Relaxed structures: P-3m1 Li2CeP2(0001) on Fm-3m MgO(100)

3 cells of Li2CeP2(0001) on 5 of MgO(100), with [11-20] along [001]; the film is strained by +1.1% and −2.7% in the plane and +0.6% along its normal. The learned potential PET-MAD placed the film on the substrate, for up to three pairs of terminations. DFT then relaxed up to 6 Å on each side of the interface, with the rest of the substrate held and the rest of the film rigid, and the same atoms of each slab alone.

The interface (12 Ce, 24 Li, 45 Mg, 45 O and 24 P atoms), relaxed in r2SCAN+rVV10:
150
Lattice="2.9591 2.9591 0 -8.8772 5.9181 0 0 0 57.6" pbc="T T F"
O -1.482 1.479 6.912
O 1.477 1.479 6.912
Mg -2.962 2.959 6.928
Mg -0.003 2.959 6.928
Mg 2.956 2.959 6.928
O -4.441 4.438 6.912
O -1.482 4.438 6.912
Mg -5.921 5.918 6.928
Mg -2.962 5.918 6.928
O -4.441 7.397 6.912
Mg -1.482 1.479 9.016
Mg 1.477 1.479 9.016
O -2.962 2.958 9.034
O -0.003 2.958 9.034
O 2.956 2.958 9.034
Mg -4.441 4.439 9.016
Mg -1.482 4.439 9.016
O -5.921 5.918 9.034
O -2.962 5.918 9.034
Mg -4.441 7.397 9.016
O -1.481 1.479 11.128
O 1.478 1.479 11.128
Mg -2.961 2.959 11.11
Mg -0.002 2.959 11.11
Mg 2.957 2.959 11.11
O -4.44 4.438 11.128
O -1.481 4.438 11.128
Mg -5.92 5.918 11.11
Mg -2.961 5.918 11.11
O -4.44 7.397 11.128
O 0 0 13.21
Mg -1.479 1.479 13.21
Mg 1.48 1.48 13.21
O -2.959 2.959 13.21
O 0 2.959 13.21
Mg -4.439 4.439 13.21
Mg -1.479 4.439 13.21
O -5.918 5.918 13.21
O -2.959 5.918 13.21
Mg -4.439 7.398 13.21
Mg 0 0 15.303
O -1.479 1.479 15.303
O 1.48 1.48 15.303
Mg -2.959 2.959 15.303
Mg 0 2.959 15.303
O -4.439 4.439 15.303
O -1.479 4.439 15.303
Mg -5.918 5.918 15.303
Mg -2.959 5.918 15.303
O -4.439 7.398 15.303
O 0 0 17.395
Mg -1.479 1.479 17.395
Mg 1.48 1.48 17.395
O -2.959 2.959 17.395
O 0 2.959 17.395
Mg -4.439 4.439 17.395
Mg -1.479 4.439 17.395
O -5.918 5.918 17.395
O -2.959 5.918 17.395
Mg -4.439 7.398 17.395
O -1.469 1.469 19.48
Mg -2.965 2.965 19.47
Mg 0.008 2.951 19.48
O -1.483 4.442 19.468
O -4.453 4.452 19.493
Mg -5.922 5.922 19.509
Mg -2.971 5.929 19.495
O -7.39 7.389 19.508
O -4.444 7.402 19.516
Mg -5.909 8.868 19.503
O 0.013 2.946 21.549
O -2.965 2.965 21.512
Mg -1.485 4.445 21.53
Mg -1.473 1.472 21.554
Mg -4.455 4.455 21.602
O -2.973 5.931 21.592
Mg -7.395 7.394 21.63
O -5.902 8.861 21.648
O -5.934 5.933 21.674
Mg -4.435 7.392 21.661
Mg -2.953 2.955 23.527
O -1.509 1.509 23.598
Mg -0.05 3.01 23.63
O -1.465 4.426 23.591
O -4.409 4.408 23.681
Mg -2.891 5.849 23.729
Mg -0.048 0.046 23.752
Mg -5.895 5.892 23.839
O 1.425 1.532 23.855
O -4.416 7.373 23.885
Li 1.144 1.804 25.857
Li -4.117 7.064 25.872
Li -2.967 2.941 26.281
P -1.256 1.238 26.873
P -2.323 5.261 26.903
P -6.216 6.202 26.931
Ce -0.609 3.548 28.432
Ce -4.585 4.565 28.472
Ce -5.559 8.501 28.481
P 1.029 1.912 30.016
P -2.904 2.885 29.978
P -3.905 6.845 30.028
Li -1.259 1.24 30.984
Li -2.245 5.186 30.984
Li -6.191 6.172 30.984
Li 1.015 1.926 32.578
Li -2.93 2.912 32.578
Li -3.916 6.858 32.578
P -1.282 1.264 33.563
P -2.269 5.21 33.563
P -6.214 6.196 33.563
Ce -0.615 3.555 35.114
Ce -4.56 4.542 35.114
Ce -5.547 8.487 35.114
P 1.038 1.902 36.666
P -2.907 2.888 36.666
P -3.894 6.834 36.666
Li -1.259 1.24 37.65
Li -2.245 5.186 37.65
Li -6.191 6.172 37.65
Li 1.015 1.926 39.245
Li -2.93 2.912 39.245
Li -3.916 6.858 39.245
P -1.282 1.264 40.229
P -2.269 5.21 40.229
P -6.214 6.196 40.229
Ce -0.615 3.555 41.781
Ce -4.56 4.542 41.781
Ce -5.547 8.487 41.781
P 1.038 1.902 43.333
P -2.907 2.888 43.333
P -3.894 6.834 43.333
Li -1.259 1.24 44.317
Li -2.245 5.186 44.317
Li -6.191 6.172 44.317
Li 1.015 1.926 45.912
Li -2.93 2.912 45.912
Li -3.916 6.858 45.912
P -1.274 1.259 46.867
P -2.26 5.205 46.867
P -6.206 6.191 46.867
Ce -0.6 3.548 48.408
Ce -4.545 4.535 48.408
Ce -5.532 8.48 48.408
P 1.045 1.901 49.97
P -2.9 2.888 49.97
P -3.887 6.833 49.97
Li -1.247 1.235 50.833
Li -2.233 5.181 50.833
Li -6.178 6.167 50.833

The strained slab of P-3m1 Li2CeP2(0001) alone (12 Ce, 24 Li and 24 P atoms), relaxed in r2SCAN+rVV10:
60
Lattice="2.9591 2.9591 0 -8.8772 5.9181 0 0 0 38.4" pbc="T T F"
Li 0.997 1.935 6.814
Li -2.949 2.922 6.814
Li -3.935 6.867 6.814
P -1.293 1.268 7.677
P -2.279 5.214 7.677
P -6.225 6.2 7.677
Ce -0.633 3.568 9.239
Ce -4.578 4.554 9.239
Ce -5.565 8.5 9.239
P 1.025 1.912 10.781
P -2.921 2.898 10.781
P -3.907 6.844 10.781
Li -1.267 1.244 11.737
Li -2.254 5.19 11.737
Li -6.199 6.176 11.737
Li 1.007 1.93 13.332
Li -2.938 2.916 13.332
Li -3.925 6.862 13.332
P -1.291 1.268 14.316
P -2.277 5.214 14.316
P -6.222 6.2 14.316
Ce -0.623 3.559 15.867
Ce -4.569 4.546 15.867
Ce -5.555 8.491 15.867
P 1.03 1.906 17.419
P -2.916 2.892 17.419
P -3.902 6.838 17.419
Li -1.267 1.244 18.403
Li -2.254 5.19 18.403
Li -6.199 6.176 18.403
Li 1.007 1.93 19.998
Li -2.938 2.916 19.998
Li -3.925 6.862 19.998
P -1.291 1.268 20.982
P -2.277 5.214 20.982
P -6.222 6.2 20.982
Ce -0.623 3.559 22.534
Ce -4.569 4.546 22.534
Ce -5.555 8.491 22.534
P 1.03 1.906 24.086
P -2.916 2.892 24.086
P -3.902 6.838 24.086
Li -1.267 1.244 25.07
Li -2.254 5.19 25.07
Li -6.199 6.176 25.07
Li 1.007 1.93 26.665
Li -2.938 2.916 26.665
Li -3.925 6.862 26.665
P -1.283 1.263 27.619
P -2.269 5.209 27.619
P -6.214 6.195 27.619
Ce -0.608 3.553 29.161
Ce -4.554 4.539 29.161
Ce -5.54 8.484 29.161
P 1.037 1.906 30.723
P -2.909 2.892 30.723
P -3.895 6.837 30.723
Li -1.255 1.239 31.586
Li -2.241 5.185 31.586
Li -6.187 6.171 31.586
